Relaxed structures from a DFT study of SiBr2Cl adsorbed on Si-terminated Mo5Si3(110)

They can include metastable forms and reference structures, such as a clean host or a free molecule. Learned potentials proposed many of the starting structures, and made any amorphous part.

A slab (Br2ClMo30Si25), relaxed in rev-vdW-DF2 with the first 21 atoms held:
58
Lattice="10.0396 0 0 -0.743 10.012 0 0 0 22.5" pbc="T T F"
Si 9.141 0.834 6
Si 7.344 2.503 6
Si 5.547 4.172 6
Si 3.75 5.84 6
Si 1.953 7.509 6
Si 0.156 9.178 6
Mo 6.842 0.161 7.01
Mo 1.4 1.508 7.01
Mo 3.248 3.498 7.01
Mo 7.846 4.845 7.01
Mo -0.346 6.835 7.01
Mo 4.251 8.183 7.01
Si 4.121 0.834 7.129
Si 0.527 4.172 7.129
Si 6.973 7.509 7.129
Mo 8.93 2.409 8.058
Mo 5.758 2.597 8.058
Mo 5.335 5.746 8.058
Mo 2.164 5.935 8.058
Mo 1.741 9.083 8.058
Mo 8.61 9.272 8.058
Si 0.776 0.837 9.384
Si 7.462 0.838 9.381
Mo 1.418 3.345 9.428
Si 3.879 4.166 9.379
Si 7.213 4.164 9.379
Mo -0.359 4.994 9.4
Mo 7.857 6.685 9.398
Si 0.285 7.516 9.38
Si 3.63 7.51 9.386
Mo 6.083 8.335 9.429
Mo 5.011 0.004 9.455
Mo 3.23 1.659 9.458
Mo 8.948 2.4 10.737
Mo 5.731 2.567 10.748
Mo 5.325 5.76 10.74
Mo 2.178 5.912 10.729
Mo 8.588 9.285 10.73
Mo 1.767 9.11 10.762
Mo 7.832 4.833 11.718
Mo -0.342 6.843 11.722
Mo 6.881 0.123 11.818
Si 4.122 0.814 11.842
Mo 1.381 1.553 11.831
Mo 3.201 3.53 11.813
Si 0.44 4.251 11.753
Si 7.053 7.433 11.751
Mo 4.292 8.159 11.836
Si 9.149 0.841 12.809
Si 7.336 2.514 12.777
Si 5.553 4.158 12.778
Si 3.747 5.839 12.81
Si 1.936 7.494 12.755
Si 0.145 9.165 12.753
Cl 2.234 2.623 13.933
Br 5.341 9.062 14.093
Si 4.302 1.132 14.317
Br 2.109 9.621 15.384

A slab (Br2ClMo30Si25), relaxed in rev-vdW-DF2 with the first 21 atoms held:
58
Lattice="10.0396 0 0 -0.743 10.012 0 0 0 22.5" pbc="T T F"
Si 9.141 0.834 6
Si 7.344 2.503 6
Si 5.547 4.172 6
Si 3.75 5.84 6
Si 1.953 7.509 6
Si 0.156 9.178 6
Mo 6.842 0.161 7.01
Mo 1.4 1.508 7.01
Mo 3.248 3.498 7.01
Mo 7.846 4.845 7.01
Mo -0.346 6.835 7.01
Mo 4.251 8.183 7.01
Si 4.121 0.834 7.129
Si 0.527 4.172 7.129
Si 6.973 7.509 7.129
Mo 8.93 2.409 8.058
Mo 5.758 2.597 8.058
Mo 5.335 5.746 8.058
Mo 2.164 5.935 8.058
Mo 1.741 9.083 8.058
Mo 8.61 9.272 8.058
Si 0.781 0.828 9.379
Si 7.455 0.818 9.386
Mo 3.239 1.651 9.426
Mo 1.407 3.347 9.424
Si 3.876 4.173 9.379
Si 7.211 4.178 9.379
Mo -0.361 4.987 9.424
Mo 7.85 6.689 9.423
Si 0.282 7.508 9.375
Si 3.638 7.523 9.41
Mo 5.004 0.009 9.451
Mo 6.081 8.328 9.457
Mo 8.932 2.404 10.704
Mo 5.749 2.568 10.722
Mo 5.322 5.788 10.749
Mo 2.149 5.917 10.694
Mo 1.775 9.077 10.744
Mo 8.587 9.259 10.724
Mo 1.42 1.509 11.732
Mo 3.227 3.455 11.72
Mo 7.835 4.857 11.731
Mo -0.402 6.808 11.711
Si 4.126 0.833 11.824
Si 0.518 4.164 11.831
Si 6.965 7.511 11.825
Mo 6.888 0.186 11.889
Mo 4.2 8.157 11.94
Si 7.355 2.557 12.741
Si 5.528 4.165 12.728
Si 1.848 7.418 12.748
Si 0.15 9.161 12.723
Si 9.203 0.866 12.758
Si 3.678 5.756 12.763
Si 6.1 9.809 14.33
Br 4.157 8.499 14.691
Cl 7.505 8.595 15.313
Br 6.518 1.496 15.818

A slab (Br2ClMo30Si25), relaxed in rev-vdW-DF2 with the first 21 atoms held:
58
Lattice="10.0396 0 0 -0.743 10.012 0 0 0 22.5" pbc="T T F"
Si 9.141 0.834 6
Si 7.344 2.503 6
Si 5.547 4.172 6
Si 3.75 5.84 6
Si 1.953 7.509 6
Si 0.156 9.178 6
Mo 6.842 0.161 7.01
Mo 1.4 1.508 7.01
Mo 3.248 3.498 7.01
Mo 7.846 4.845 7.01
Mo -0.346 6.835 7.01
Mo 4.251 8.183 7.01
Si 4.121 0.834 7.129
Si 0.527 4.172 7.129
Si 6.973 7.509 7.129
Mo 8.93 2.409 8.058
Mo 5.758 2.597 8.058
Mo 5.335 5.746 8.058
Mo 2.164 5.935 8.058
Mo 1.741 9.083 8.058
Mo 8.61 9.272 8.058
Mo 5.001 0.009 9.424
Si 0.765 0.842 9.379
Si 7.47 0.835 9.376
Mo 3.234 1.651 9.425
Mo 1.406 3.352 9.425
Si 3.874 4.175 9.377
Si 7.231 4.184 9.408
Si 0.265 7.494 9.382
Si 3.634 7.5 9.379
Mo 6.09 8.324 9.424
Mo -0.362 4.99 9.455
Mo 7.855 6.682 9.456
Mo 8.917 2.446 10.746
Mo 5.74 2.578 10.694
Mo 5.375 5.735 10.748
Mo 2.138 5.925 10.725
Mo 1.74 9.084 10.698
Mo 8.601 9.248 10.725
Mo 6.818 0.107 11.714
Mo 1.393 1.521 11.736
Mo 3.2 3.471 11.717
Mo 4.263 8.174 11.734
Si 4.112 0.824 11.835
Si 0.527 4.174 11.826
Si 6.974 7.507 11.825
Mo 7.813 4.801 11.934
Mo -0.321 6.87 11.878
Si 9.122 0.826 12.727
Si 3.743 5.82 12.729
Si 2.003 7.536 12.746
Si 7.261 2.4 12.755
Si 5.458 4.084 12.759
Si 0.184 9.232 12.752
Si 9.381 6.615 14.31
Cl 8.023 4.925 14.557
Br 8.275 8.183 15.537
Br 1.043 5.979 15.684

A slab (Br2ClMo30Si25), relaxed in rev-vdW-DF2 with the first 21 atoms held:
58
Lattice="10.0396 0 0 -0.743 10.012 0 0 0 22.5" pbc="T T F"
Si 9.141 0.834 6
Si 7.344 2.503 6
Si 5.547 4.172 6
Si 3.75 5.84 6
Si 1.953 7.509 6
Si 0.156 9.178 6
Mo 6.842 0.161 7.01
Mo 1.4 1.508 7.01
Mo 3.248 3.498 7.01
Mo 7.846 4.845 7.01
Mo -0.346 6.835 7.01
Mo 4.251 8.183 7.01
Si 4.121 0.834 7.129
Si 0.527 4.172 7.129
Si 6.973 7.509 7.129
Mo 8.93 2.409 8.058
Mo 5.758 2.597 8.058
Mo 5.335 5.746 8.058
Mo 2.164 5.935 8.058
Mo 1.741 9.083 8.058
Mo 8.61 9.272 8.058
Mo 5 0.014 9.426
Si 0.785 0.849 9.41
Si 7.469 0.837 9.378
Si 3.858 4.157 9.387
Si 7.227 4.163 9.378
Mo -0.355 4.986 9.423
Mo 7.851 6.683 9.423
Si 0.279 7.511 9.374
Si 3.619 7.513 9.379
Mo 6.085 8.326 9.423
Mo 3.232 1.653 9.452
Mo 1.41 3.344 9.457
Mo 8.971 2.4 10.75
Mo 5.729 2.585 10.72
Mo 5.331 5.746 10.705
Mo 2.153 5.91 10.725
Mo 1.732 9.119 10.744
Mo 8.592 9.256 10.694
Mo 6.798 0.136 11.719
Mo 7.861 4.837 11.728
Mo -0.371 6.779 11.71
Mo 4.249 8.202 11.734
Si 4.118 0.84 11.826
Si 0.53 4.165 11.826
Si 6.964 7.5 11.83
Mo 1.377 1.454 11.941
Mo 3.271 3.545 11.895
Si 7.336 2.483 12.729
Si 5.602 4.185 12.739
Si 1.935 7.503 12.722
Si 0.073 9.067 12.748
Si 9.06 0.756 12.762
Si 3.777 5.904 12.759
Si 2.891 3.463 14.339
Br 1.718 1.434 14.688
Br 1.463 4.896 15.397
Cl 4.448 3.266 15.736

A slab (Br2ClMo30Si25), relaxed in rev-vdW-DF2 with the first 21 atoms held:
58
Lattice="10.0396 0 0 -0.743 10.012 0 0 0 22.5" pbc="T T F"
Si 9.141 0.834 6
Si 7.344 2.503 6
Si 5.547 4.172 6
Si 3.75 5.84 6
Si 1.953 7.509 6
Si 0.156 9.178 6
Mo 6.842 0.161 7.01
Mo 1.4 1.508 7.01
Mo 3.248 3.498 7.01
Mo 7.846 4.845 7.01
Mo -0.346 6.835 7.01
Mo 4.251 8.183 7.01
Si 4.121 0.834 7.129
Si 0.527 4.172 7.129
Si 6.973 7.509 7.129
Mo 8.93 2.409 8.058
Mo 5.758 2.597 8.058
Mo 5.335 5.746 8.058
Mo 2.164 5.935 8.058
Mo 1.741 9.083 8.058
Mo 8.61 9.272 8.058
Mo 5 0.009 9.423
Si 0.768 0.839 9.379
Si 7.468 0.836 9.374
Mo 3.234 1.651 9.424
Mo 1.406 3.352 9.426
Si 3.875 4.174 9.378
Si 7.231 4.186 9.41
Si 0.264 7.494 9.387
Si 3.633 7.5 9.378
Mo 6.09 8.323 9.423
Mo -0.362 4.99 9.453
Mo 7.856 6.681 9.456
Mo 8.92 2.443 10.743
Mo 5.741 2.581 10.694
Mo 5.378 5.737 10.75
Mo 2.136 5.923 10.721
Mo 1.736 9.084 10.705
Mo 8.599 9.247 10.725
Mo 6.818 0.103 11.71
Mo 1.398 1.527 11.734
Mo 3.205 3.473 11.719
Mo 4.266 8.175 11.729
Si 4.114 0.825 11.83
Si 0.524 4.176 11.825
Si 6.977 7.502 11.826
Mo 7.822 4.791 11.941
Mo -0.323 6.883 11.895
Si 9.124 0.828 12.721
Si 7.261 2.392 12.749
Si 3.743 5.821 12.729
Si 2.009 7.524 12.74
Si 5.466 4.093 12.762
Si 0.184 9.241 12.759
Si 9.337 6.802 14.339
Br 8.16 4.774 14.688
Br 7.91 8.235 15.395
Cl 0.854 6.602 15.735
